Relaxed structures: amorphous SiO2/HfO2 with an oxide layer of 50% Mo and 50% Sr

Each slab has the added oxide between SiO2 below and HfO2 above. Learned potentials melted, quenched and relaxed it. DFT then relaxed only its middle, for up to 12 steps.

A slab (Hf24Mo4O112Si24Sr4), relaxed in r2SCAN:
168
Lattice="10.5 0 0 0 10.5 0 0 0 30" pbc="T T F"
O 3.533 9.895 5.219
O 1.272 0.677 5.308
O 3.287 2.171 5.274
O 3.229 7.18 5.568
O 9.991 2.781 5.662
Si 2.821 0.724 5.822
O 2.45 4.68 5.785
O 9.232 0.253 6.011
O 5.011 3.895 5.962
Si 0.002 1.269 6.069
O 7.404 2.807 6.118
Si 3.462 3.5 6.181
Si 3.416 8.642 6.249
Si 2.376 6.126 6.479
Si 8.826 3.444 6.589
O 0.836 6.633 6.641
O 8.62 5.064 6.688
Si 6.089 3.212 6.966
O 1.993 8.897 7.045
O 7.237 9.408 7.136
O 4.726 8.61 7.182
Si 8.752 9.887 7.31
O 3.221 0.674 7.428
O 6.768 6.92 7.382
O 9.786 8.64 7.483
O 0.48 1.343 7.628
Si 0.744 7.982 7.572
O 5.498 1.942 7.788
O 3.233 3.182 7.781
Si 7.53 5.58 7.804
Si 6.188 8.374 7.8
O 6.457 4.384 8.017
O 3.021 6.167 7.994
O 9.069 2.975 8.131
Si 3.953 1.817 8.33
O 8.807 0.345 8.629
Si 9.789 1.639 8.688
O 1.121 7.543 9.142
O 8.26 5.879 9.227
Si 2.534 6.675 9.437
O 6.11 8.52 9.404
O 3.75 1.686 9.895
O 3.672 7.644 9.981
O 10.23 1.988 10.195
O 2.32 5.502 10.508
Si 4.951 8.438 10.541
O 8.377 3.805 10.822
Si 8.031 5.397 10.779
O 4.384 9.882 10.856
O 6.424 5.461 11.107
Si 4.256 0.923 11.229
Si 9.265 2.591 11.364
O 5.713 1.486 11.591
Sr 0.023 8.169 11.597
O 8.333 1.356 11.824
O 8.892 6.27 11.816
O 5.523 7.771 11.879
Si 2.527 5.633 12.149
O 0.769 10.343 12.209
Si 5.667 6.205 12.334
O 3.209 1.074 12.431
Si 6.93 1.179 12.604
O 10.09 3.217 12.609
O 4.125 5.66 12.557
O 1.704 6.892 12.639
O 2.067 4.175 12.75
Si 1.839 0.528 13.122
O 6.84 10.2 13.27
Si 0.919 3.354 13.504
O 6.42 6.064 13.729
O 6.834 2.308 13.754
O 1.35 1.87 13.981
Sr 8.756 5.896 14.27
O 2.27 9.91 14.305
O 10.432 8.054 14.615
O 0.483 4.314 14.792
Mo 1.558 8.448 15.188
Hf 6.666 9.891 15.215
O 2.613 7.103 15.331
Sr 4.666 5.797 15.381
Mo 6.925 2.681 15.609
O 5.393 3.521 15.592
O 8.194 3.842 15.564
O 7.912 0.901 15.671
O 5.266 0.55 15.848
O 5.733 8.078 15.797
Mo 0.585 4.213 16.679
Sr 9.927 0.201 16.753
O 7.855 8.905 16.773
O 1.323 9.079 16.83
O 0.277 2.503 16.878
O 7.207 6.154 16.992
Si 6.739 7.712 17.013
O 2.151 4.969 17.091
O 9.87 5.282 17.288
O 6.705 2.383 17.493
Hf 4.895 0.825 17.748
O 3.195 1.881 17.964
O 3.879 9.779 18.11
O 6.207 7.881 18.543
O 3.603 7.157 18.839
O 6.45 0.27 18.924
Hf 7.837 5.656 18.936
O 1.084 7.292 18.944
O 9.057 0.345 19.025
O 1.053 3.714 18.993
O 8.642 3.798 19.051
O 8.787 7.424 19.114
Hf 2.4 8.917 19.141
O 1.502 0.552 19.188
O 3.548 3.979 19.156
Hf 7.645 1.964 19.28
Hf 2.316 5.659 19.268
Mo 2.276 2.307 19.468
Hf 7.568 9.163 19.499
O 6.109 5.548 19.959
O 6.126 2.585 20.276
Hf 10.264 7.363 20.544
Hf 4.919 7.473 20.45
Hf 10.367 0.339 20.625
Hf 10.092 3.879 20.592
Hf 4.905 4.03 20.593
O 0.888 9.101 20.637
O 0.86 5.543 20.734
O 3.491 8.848 20.837
O 0.859 2.186 20.867
O 3.423 2.193 20.85
O 8.832 5.587 20.918
O 6.355 8.732 20.907
O 8.848 2.083 21.003
O 3.617 5.727 21.008
O 8.954 9.17 21.031
O 4.742 7.357 22.649
O 9.991 0.348 22.666
O 4.74 0.358 22.652
O 9.993 3.85 22.669
O 4.741 3.855 22.653
O 9.993 7.352 22.669
O 2.213 0.352 22.847
O 2.212 7.355 22.846
O 7.465 0.361 22.859
O 2.215 3.855 22.851
O 7.467 3.858 22.857
O 7.469 7.36 22.858
Hf 3.332 2.104 23.134
Hf 3.331 5.607 23.133
Hf 3.331 9.105 23.131
Hf 8.583 2.108 23.153
Hf 8.584 5.608 23.153
Hf 8.583 9.11 23.152
Hf 0.751 0.35 24.246
Hf 5.992 0.36 24.241
Hf 0.752 3.852 24.248
Hf 5.993 3.859 24.24
Hf 0.751 7.353 24.248
Hf 5.993 7.359 24.238
O 4.702 2.111 24.609
O 9.961 2.102 24.622
O 4.7 5.612 24.607
O 9.956 5.6 24.626
O 4.701 9.109 24.605
O 9.956 9.108 24.625
O 1.903 2.101 24.665
O 7.144 2.111 24.675
O 1.899 5.606 24.665
O 7.141 5.61 24.67
O 1.9 9.1 24.666
O 7.141 9.111 24.671

A slab (Hf24Mo4O112Si24Sr4), relaxed in r2SCAN:
168
Lattice="10.5 0 0 0 10.5 0 0 0 30" pbc="T T F"
O 6.418 1.572 5.341
O 4.098 6.416 5.342
O 6.151 4.342 5.367
O 1.29 6.825 5.386
O 8.534 3.008 5.514
O 9.166 7.465 5.486
O 7.341 9.453 5.648
O 0.769 2.7 5.913
Si 6.956 3.012 5.91
O 6.619 6.899 5.918
O 4.811 10.078 5.906
O 10.021 4.987 5.976
Si 5.498 5.743 5.974
Si 6.309 0.128 6.1
Si 10.364 6.546 6.116
Si 2.75 7.057 6.081
Si 7.791 7.989 6.201
Si 9.867 3.431 6.321
O 2.774 8.665 6.312
O 2.642 0.963 6.371
Si 3.431 10.082 6.735
Si 2.055 2.389 6.869
O 3.116 3.634 6.889
O 6.863 2.955 7.543
O 5.06 5.32 7.481
O 2.64 6.227 7.475
O 6.517 0.387 7.685
O 10.346 6.828 7.727
Si 3.524 4.917 7.834
O 8.091 8.083 7.808
O 9.66 3.035 7.896
O 3.594 10.123 8.341
O 1.585 2.335 8.427
Si 6.589 1.735 8.571
Si 9.029 7.041 8.647
O 8.13 5.674 8.821
Si 0.107 2.503 9.13
O 5.125 1.991 9.239
O 3.406 4.704 9.416
O 10.221 1.152 9.817
O 7.562 1.39 9.811
Si 3.743 9.558 9.848
O 5.292 9.067 9.913
Sr 0.657 9.606 10.02
O 9.595 7.602 10.124
O 0.111 3.756 10.19
O 5.932 4.568 10.176
Si 7.265 5.464 10.188
O 2.692 8.505 10.293
O 6.844 6.995 10.522
O 3.498 0.472 10.697
Si 4.549 1.685 10.73
Si 4.38 4.516 10.679
Si 6.227 8.386 11.011
Si 7.239 0.697 11.239
O 8.273 4.719 11.212
O 4.01 3.08 11.328
O 7.321 9.563 11.343
Si 9.865 4.401 11.444
O 5.762 1.169 11.688
O 4.181 5.644 11.803
O 0.091 5.798 11.792
Si 9.897 7.266 11.816
O 8.279 1.268 12.31
O 5.351 7.988 12.344
O 0.586 8.352 12.305
O 9.884 3.379 12.722
O 8.619 7.415 12.691
Si 4.344 6.794 12.897
O 2.604 9.964 13.204
Si 8.862 2.323 13.339
O 2.907 7.379 13.292
Si 1.776 8.535 13.447
O 7.644 3.133 14.135
O 4.029 1.851 14.225
O 5.148 6.278 14.232
Sr 7.052 7.999 14.266
O 5.455 9.974 14.346
Mo 3.864 0.184 14.397
O 9.586 1.385 14.457
O 0.96 5.533 14.633
O 1.291 8.662 14.976
O 7.926 5.737 15.457
O 8.786 9.168 15.518
Mo 7.64 4.047 15.75
Mo 9.058 0.359 15.908
O 3.339 4.576 15.886
Mo 1.762 5.505 16.113
O 3.304 10.307 16.084
Hf 4.861 5.879 16.199
O 3.263 7.025 16.246
O 7.564 0.957 16.538
O 8.965 3.476 16.601
O 6.117 4.106 16.815
O 10.453 0.476 16.941
Hf 2.195 8.642 16.852
O 5.996 7.348 16.955
O 0.981 4.238 17.095
O 0.99 6.955 17.09
Sr 9.092 7.283 17.282
Sr 5.224 0.363 17.959
O 3.791 8.765 18.404
O 1.383 9.403 18.506
O 3.955 2.344 18.594
O 9.512 5.325 18.633
O 4.446 5.599 18.595
O 9.133 9.329 18.613
O 1.327 1.934 18.821
O 9.326 2.107 18.816
Hf 0.193 3.666 18.865
Hf 5.433 7.603 18.932
Hf 5.359 3.659 19.038
Hf 0.036 0.341 19.119
O 6.479 1.941 19.203
O 7.327 7.01 19.399
O 6.316 9.325 19.496
O 1.753 4.147 20.046
O 7.028 4.191 20.12
Hf 2.797 2.001 20.211
O 1.868 7.261 20.219
Hf 8.124 8.937 20.23
Hf 2.653 9.14 20.203
Hf 8.051 2.29 20.295
Hf 8.485 5.622 20.278
Hf 2.997 5.714 20.294
O 1.411 0.236 20.644
O 3.976 0.334 20.598
O 9.059 0.349 20.711
O 4.249 3.806 20.737
O 4.413 7.318 20.725
O 9.531 3.796 20.764
O 9.376 7.388 20.825
O 2.989 2.096 22.393
O 8.239 2.096 22.395
O 2.989 5.598 22.393
O 8.239 5.597 22.395
O 2.99 9.096 22.392
O 8.239 9.094 22.394
O 0.266 2.093 22.595
O 5.518 2.095 22.591
O 0.267 5.593 22.593
O 5.518 5.594 22.59
O 0.267 9.093 22.592
O 5.517 9.095 22.589
Hf 4.406 0.346 22.877
Hf 9.656 0.341 22.88
Hf 4.406 3.846 22.876
Hf 9.655 3.842 22.881
Hf 4.405 7.345 22.875
Hf 9.655 7.342 22.88
Hf 1.742 2.092 23.98
Hf 6.991 2.094 23.98
Hf 1.742 5.592 23.98
Hf 6.992 5.594 23.98
Hf 1.744 9.091 23.979
Hf 6.991 9.094 23.979
O 3.039 0.344 24.349
O 3.038 3.844 24.348
O 0.597 0.341 24.405
O 5.846 0.345 24.402
O 8.288 0.343 24.352
O 0.597 3.843 24.408
O 5.846 3.846 24.404
O 8.287 3.846 24.354
O 0.599 7.342 24.405
O 3.039 7.345 24.351
O 5.847 7.345 24.402
O 8.288 7.345 24.355

A slab (Hf24Mo4O112Si24Sr4), relaxed in r2SCAN:
168
Lattice="10.5 0 0 0 10.5 0 0 0 30" pbc="T T F"
O 2.559 4.74 5.246
O 5.259 4.156 5.316
O 4.433 6.752 5.26
O 10.474 4.151 5.583
Si 4.066 5.213 5.694
O 2.59 8.597 5.693
O 5.955 1.586 5.801
O 5.133 9.379 5.756
O 7.864 3.404 5.994
O 10.284 9.016 5.971
Si 4.122 8.143 6.099
Si 6.244 3.152 6.18
Si 1.242 4.993 6.198
O 0.971 6.608 6.229
O 7.634 10.082 6.257
Si 6.064 0.06 6.414
Si 1.165 8.214 6.4
Si 9.262 3.897 6.658
Si 8.955 9.348 6.896
O 3.843 5.244 7.293
O 9.126 5.378 7.3
O 8.441 7.936 7.47
O 5.896 3.523 7.726
O 1.379 4.453 7.749
O 4.256 7.725 7.697
O 5.434 0.229 7.914
O 9.848 2.943 7.872
O 1.408 8.662 7.933
O 6.817 6.023 8.074
O 9.446 10.3 8.11
Si 8.358 6.497 8.15
Si 3.867 6.323 8.487
Si 0.545 3.571 8.847
Si 6.134 4.733 8.787
O 0.225 6.919 9.23
Si 1.522 7.812 9.284
O 4.863 5.521 9.512
O 2.707 6.718 9.486
Si 5.691 10.397 9.514
O 1.459 2.495 9.624
Si 8.907 0.12 9.655
O 7.335 10.382 9.695
O 8.494 6.374 9.774
O 6.916 4.032 9.986
O 10.372 4.484 9.983
O 5.1 9.09 10.161
O 5.096 1.257 10.252
O 9.169 1.603 10.355
Si 9.977 6.019 10.358
O 1.693 8.71 10.583
O 9.719 9.636 10.716
Si 1.607 2.107 11.202
O 1.387 0.538 11.425
Si 0.674 9.612 11.425
Sr 4.814 7.219 11.508
Si 6.806 4.134 11.597
Si 4.665 1.891 11.655
O 3.122 2.441 11.664
Si 9.287 2.334 11.81
O 10.207 6.4 11.851
O 0.352 2.746 12.052
O 5.644 3.108 12.071
O 8.327 3.634 12.054
O 6.573 5.58 12.214
O 4.891 0.786 12.83
O 8.768 1.302 12.994
O 3.009 7.35 13.017
O 0.738 9.064 12.982
Sr 8.6 6.072 13.391
Si 2.165 8.485 13.641
O 2.986 9.872 13.946
Si 4.494 10.425 14.107
O 5.53 9.199 14.33
Si 8.205 1.429 14.518
O 2.5 2.832 14.667
O 8.536 8.12 14.815
O 7.428 2.798 14.945
O 7.689 0.024 15.066
O 1.598 8.114 15.181
O 4.46 0.879 15.448
O 6.247 6.932 15.432
Mo 6.949 8.548 15.449
O 9.521 1.803 15.49
O 9.16 4.94 15.464
Sr 10.282 9.9 15.503
Mo 2.991 1.911 15.988
Mo 8.777 3.477 16.254
O 1.7 0.836 16.419
O 2.073 5.74 16.547
Sr 4.803 5.559 16.915
Mo 1.827 7.396 16.887
O 7.037 8.794 17.198
O 3.558 3.078 17.271
O 3.454 8.021 17.282
O 0.203 8.155 17.348
O 10.176 3.367 17.394
O 7.445 3.785 17.464
O 5.198 4.366 19.045
O 1.803 7.01 19.014
O 5.316 7.041 19.052
O 8.834 9.71 19.075
O 1.83 1.784 19.171
O 5.288 1.828 19.155
O 1.855 4.299 19.153
O 8.742 7.158 19.157
O 1.807 9.511 19.197
O 5.26 9.576 19.159
O 8.755 2.125 19.253
Hf 0.221 3.031 19.322
Hf 6.881 3.059 19.344
Hf 7.061 8.522 19.336
Hf 3.53 3.128 19.442
Hf 10.477 8.484 19.432
Hf 3.586 8.457 19.458
O 7.201 4.678 20.523
O 10.301 4.681 20.459
Hf 8.796 0.598 20.643
Hf 1.785 5.733 20.591
Hf 5.3 5.777 20.605
Hf 1.801 0.453 20.691
Hf 5.289 0.488 20.681
Hf 8.763 5.955 20.718
O 7.079 9.919 20.848
O 3.557 4.654 20.902
O 0.007 9.92 20.922
O 3.531 7.157 21.049
O 3.554 9.872 20.966
O 0.076 1.934 21.105
O 3.551 1.908 21.117
O 6.989 1.938 21.122
O 0.079 7.178 21.087
O 6.985 7.207 21.099
O 1.787 0.783 22.779
O 5.285 0.784 22.779
O 8.789 0.783 22.779
O 1.786 6.034 22.777
O 5.287 6.035 22.778
O 8.788 6.034 22.776
O 1.787 3.309 22.971
O 5.287 3.309 22.973
O 8.784 3.309 22.971
O 1.786 8.561 22.969
O 5.287 8.56 22.973
O 8.786 8.56 22.971
Hf 0.035 2.194 23.261
Hf 3.536 2.194 23.262
Hf 7.035 2.195 23.262
Hf 0.035 7.444 23.26
Hf 3.536 7.445 23.26
Hf 7.036 7.445 23.26
Hf 1.787 4.78 24.36
Hf 5.287 4.781 24.361
Hf 8.786 4.781 24.361
Hf 1.787 10.03 24.361
Hf 5.287 10.031 24.363
Hf 8.788 10.03 24.363
O 0.037 0.825 24.736
O 3.536 0.824 24.737
O 7.036 0.823 24.736
O 0.035 6.075 24.734
O 3.535 6.075 24.734
O 7.038 6.074 24.734
O 0.036 3.633 24.784
O 3.537 3.633 24.787
O 7.036 3.632 24.789
O 0.037 8.882 24.785
O 3.535 8.883 24.786
O 7.037 8.882 24.788

A slab (Hf24Mo4O112Si24Sr4), relaxed in r2SCAN:
168
Lattice="10.5 0 0 0 10.5 0 0 0 30" pbc="T T F"
O 8.712 0.802 5.359
O 3.571 0.845 5.525
O 0.924 1.578 5.473
O 3.072 6.178 5.514
O 9.361 3.34 5.601
O 2.744 3.464 5.614
O 8.337 8.736 5.8
O 6.132 10.405 5.757
Si 9.87 1.815 5.938
O 0.664 5.128 5.922
Si 2.43 1.911 6.042
O 8.807 6.131 6.01
O 4.128 8.732 5.984
Si 7.721 10.218 6.102
Si 2.249 4.91 6.163
Si 9.651 4.77 6.344
Si 4.583 10.281 6.283
Si 3.612 7.319 6.57
Si 8.448 7.494 6.84
O 4.711 6.505 7.449
O 9.931 1.533 7.542
O 7.008 7.413 7.534
O 2.352 7.602 7.58
O 2.51 1.845 7.669
O 7.852 10.403 7.714
O 2.392 4.998 7.787
O 4.439 0.126 7.886
O 9.295 4.494 7.917
O 9.434 7.773 8.118
O 7.606 2.42 8.21
O 6.715 4.896 8.298
Si 6.062 6.389 8.309
Si 8.604 1.15 8.395
Si 2.115 6.365 8.619
Si 3.667 1.329 8.688
Si 7.96 3.932 8.669
O 4.771 2.489 9.064
O 0.649 6.342 9.286
Si 10.285 7.72 9.444
O 0.767 9.01 9.57
O 2.812 0.512 9.838
O 5.903 6.975 9.776
O 9.005 0.821 9.922
O 3.059 6.497 9.935
O 8.188 3.922 10.27
Si 1.774 9.931 10.505
Si 4.818 3.155 10.596
O 9.273 7.466 10.65
O 5.444 4.647 10.796
Si 5.771 6.204 11.184
O 2.694 8.833 11.286
O 0.72 0.337 11.367
Si 9.669 0.843 11.418
O 3.408 3.072 11.354
Si 3.045 7.229 11.434
O 5.649 2.08 11.513
Sr 1.375 4.27 11.648
O 9.723 2.475 11.799
Si 8.675 3.759 11.811
O 7.203 6.379 11.914
Si 8.785 6.721 11.994
O 4.578 6.96 11.973
O 9.486 5.204 12.089
O 2.05 6.468 12.406
O 8.801 10.375 12.387
O 7.626 3.571 12.98
Mo 4.521 1.983 13.077
O 9.186 7.78 13.146
O 2.807 1.636 13.606
Si 8.582 9.266 13.608
O 5.371 0.726 13.792
O 1.477 3.854 13.942
O 4.917 3.434 14.012
O 7.086 8.908 14.069
O 0.431 1.384 14.537
O 6.215 5.959 14.493
Si 1.696 2.421 14.634
Hf 6.816 4.161 14.687
Sr 2.484 5.943 14.772
O 9.345 9.862 14.888
Hf 6.467 7.649 15.494
O 4.346 7.806 15.496
Si 10.211 0.469 15.687
O 3.646 10.471 15.845
O 8.424 4.546 15.916
O 8.46 7.172 16.026
O 2.22 2.52 16.138
O 6.534 2.786 16.174
O 0.45 5.982 16.211
O 4.017 4.957 16.419
O 9.326 1.6 16.535
O 0.684 10.233 16.714
Mo 3.926 9.074 16.777
Mo 9.427 6.014 16.975
Sr 4.361 2.08 17.069
O 5.972 8.916 17.069
O 6.284 6.182 17.18
Hf 8.141 2.945 17.296
O 2.353 8.457 17.276
Mo 4.782 5.509 17.874
Sr 1.011 1.8 18.178
O 9.313 4.461 18.18
O 9.719 7.132 18.426
O 4.316 10.2 18.425
O 5.535 3.946 18.522
O 4.422 7.276 18.588
Hf 0.731 9.09 18.603
O 9.717 10.419 18.759
O 3.197 5.203 18.989
Hf 5.907 8.833 19.178
O 3.181 2.149 19.298
O 7.835 2.565 19.294
O 1.833 10.402 19.602
O 0.872 3.56 19.731
O 7.131 7.465 19.704
O 1.62 7.77 19.792
O 6.902 10.373 19.818
Hf 3.639 0.402 20.236
Hf 9.436 3.74 20.282
Hf 8.74 0.184 20.387
Hf 6.199 3.692 20.435
O 7.701 4.972 20.445
Hf 3.19 6.917 20.402
Hf 8.846 6.982 20.436
Hf 2.656 3.898 20.458
O 9.664 8.843 20.822
O 4.527 8.893 20.767
O 9.828 1.83 20.938
O 5.079 1.944 20.944
O 4.886 5.136 20.894
O 10.089 5.503 20.956
O 2.155 5.52 21.311
O 3.523 0.133 22.541
O 8.775 0.127 22.539
O 3.524 3.62 22.532
O 8.778 3.639 22.531
O 3.529 7.11 22.538
O 8.781 7.138 22.53
O 0.802 0.129 22.746
O 6.048 0.131 22.735
O 0.8 3.632 22.733
O 6.052 3.63 22.719
O 0.808 7.133 22.73
O 6.054 7.126 22.721
Hf 4.932 1.881 23.021
Hf 10.189 1.882 23.024
Hf 4.933 5.376 23.015
Hf 10.188 5.384 23.017
Hf 4.94 8.875 23.019
Hf 10.188 8.879 23.029
Hf 2.273 0.127 24.129
Hf 7.52 0.131 24.12
Hf 2.272 3.628 24.12
Hf 7.517 3.634 24.112
Hf 2.272 7.124 24.122
Hf 7.522 7.129 24.112
O 3.562 1.881 24.498
O 6.37 1.887 24.545
O 8.808 1.888 24.486
O 1.119 5.382 24.55
O 3.562 5.367 24.492
O 6.367 5.38 24.541
O 8.809 5.388 24.482
O 3.564 8.871 24.486
O 6.373 8.877 24.543
O 8.812 8.88 24.495
O 1.121 1.882 24.554
O 1.124 8.874 24.559

A slab (Hf24Mo4O112Si24Sr4), relaxed in r2SCAN:
168
Lattice="10.5 0 0 0 10.5 0 0 0 30" pbc="T T F"
O 4.519 5.859 5.205
O 6.736 7.377 5.343
O 4.384 8.617 5.306
O 4.951 3.143 5.539
O 5.227 0.574 5.741
O 8.844 5.83 5.682
Si 5.155 7.275 5.727
O 8.979 3.137 5.881
O 2.621 10.382 5.993
O 0.638 4.596 6.138
Si 4.517 4.554 6.196
Si 4.161 9.939 6.213
Si 8.043 7.101 6.278
O 9.036 8.365 6.34
O 8.569 0.456 6.387
O 1.422 2.11 6.448
Si 9.541 4.578 6.397
Si 5.426 1.963 6.556
Si 8.461 1.982 6.902
O 3.075 4.313 6.889
Si 1.598 0.597 7.029
Si 1.624 3.633 7.003
O 6.899 2.22 7.122
Si 9.264 9.726 7.177
O 0.322 10.137 7.221
O 5.689 4.797 7.302
O 5.017 7.252 7.354
O 7.51 6.721 7.776
O 4.508 1.939 7.91
O 4.37 9.854 7.852
O 9.303 4.631 8.031
Si 6.006 6.187 8.075
O 9.339 2.092 8.284
O 2.257 0.732 8.507
O 1.1 3.578 8.556
O 8.564 9.489 8.644
Si 3.866 0.668 8.694
Si 10.008 3.449 8.916
O 5.823 6.201 9.659
Si 8.888 9.045 10.209
O 4.064 0.793 10.274
O 10.423 8.312 10.271
O 9.74 3.414 10.475
O 7.74 7.893 10.468
Si 6.497 7.013 10.889
O 5.654 3.833 11.015
O 2.641 8.484 10.979
O 1.388 6.244 11.242
Si 1.123 7.864 11.236
O 8.788 10.114 11.351
O 5.257 7.806 11.575
Si 3.544 0.817 11.8
O 7.069 5.912 11.947
Si 3.889 8.492 12.048
Si 9.687 3.288 12.068
O 3.074 4.456 12.135
O 1.978 0.932 12.168
Si 4.494 3.68 12.173
Si 6.755 4.362 12.17
O 4.244 10.02 12.448
O 4.222 2.12 12.504
O 8.133 3.578 12.473
Si 1.637 5.199 12.457
O 0.28 4.343 12.608
O 10.109 1.896 12.775
O 0.813 8.204 12.819
O 5.614 4.094 13.339
O 3.387 7.821 13.447
Si 1.065 1.432 13.476
Sr 8.756 10.186 13.677
O 1.675 5.969 13.918
Si 1.833 7.616 13.966
O 1.755 2.629 14.284
O 0.605 0.163 14.383
O 7.813 7.848 14.514
O 3.169 0.032 15.093
Sr 4.093 2.311 15.053
O 4.14 4.86 15.098
O 6.168 0.661 15.181
O 1.586 8.259 15.387
Mo 7.878 7.003 16.043
Sr 4.974 9.09 15.996
O 8.547 0.962 16.054
O 6.609 5.679 16.132
Mo 1.745 10.143 16.122
Sr 1.113 4.223 16.16
O 9.449 6.328 16.303
O 5.909 2.935 16.569
O 1.239 1.256 16.665
Mo 4.731 5.28 16.668
Mo 6.771 1.391 16.758
O 4.104 6.87 16.814
O 7.245 8.255 17.157
O 0.173 9.591 17.218
O 3.41 4.036 17.272
O 2.967 9.631 17.448
Hf 9.722 1.069 17.629
O 6.033 0.083 17.754
O 10.226 3.002 17.754
O 7.831 2.099 18.215
O 5.341 5.113 18.655
O 8.92 10.205 18.986
O 1.652 5.022 19.105
O 1.713 7.699 19.052
O 1.941 2.503 19.151
O 5.131 2.58 19.157
O 8.749 7.568 19.162
O 5.132 8.174 19.157
Hf 10.428 8.781 19.18
O 8.73 4.639 19.347
Hf 7.136 9.052 19.277
Hf 3.478 3.841 19.361
Hf 6.891 3.754 19.413
Hf 3.236 9.056 19.411
Hf 0.113 3.804 19.574
O 1.233 10.189 19.813
O 3.658 0.196 20.425
O 6.562 10.44 20.458
Hf 5.232 6.646 20.614
Hf 1.867 1.341 20.739
O 3.594 5.407 20.685
O 6.8 5.372 20.749
Hf 8.682 6.29 20.72
Hf 1.707 6.436 20.673
Hf 5.329 1.365 20.764
O -0.001 5.344 21.007
O 7.009 7.86 21.035
O 0.164 2.498 21.072
O 6.854 2.75 21.1
O 0.011 7.887 21.074
O 3.402 7.892 21.111
O 3.492 2.674 21.187
O 1.745 1.47 22.809
O 5.237 1.468 22.81
O 8.732 1.468 22.811
O 1.741 6.726 22.784
O 5.235 6.721 22.788
O 8.733 6.723 22.785
O 1.741 3.997 22.994
O 5.237 3.994 23.004
O 8.738 3.994 22.999
O 1.744 9.253 22.982
O 5.246 9.251 22.985
O 8.742 9.252 22.983
Hf 3.489 2.879 23.296
Hf 6.987 2.88 23.297
Hf 10.49 2.882 23.291
Hf 3.493 8.134 23.264
Hf 6.992 8.133 23.266
Hf 10.492 8.136 23.262
Hf 1.745 0.212 24.386
Hf 5.244 0.212 24.389
Hf 8.742 0.212 24.388
Hf 1.741 5.475 24.373
Hf 5.237 5.475 24.38
Hf 8.739 5.474 24.375
O 3.487 6.766 24.741
O 6.986 6.767 24.743
O 10.488 6.766 24.734
O 3.491 1.506 24.77
O 6.986 1.508 24.772
O 10.491 1.508 24.761
O 3.486 4.324 24.816
O 6.989 4.327 24.815
O 10.491 4.327 24.809
O 3.495 9.562 24.8
O 6.996 9.563 24.805
O 10.493 9.564 24.8
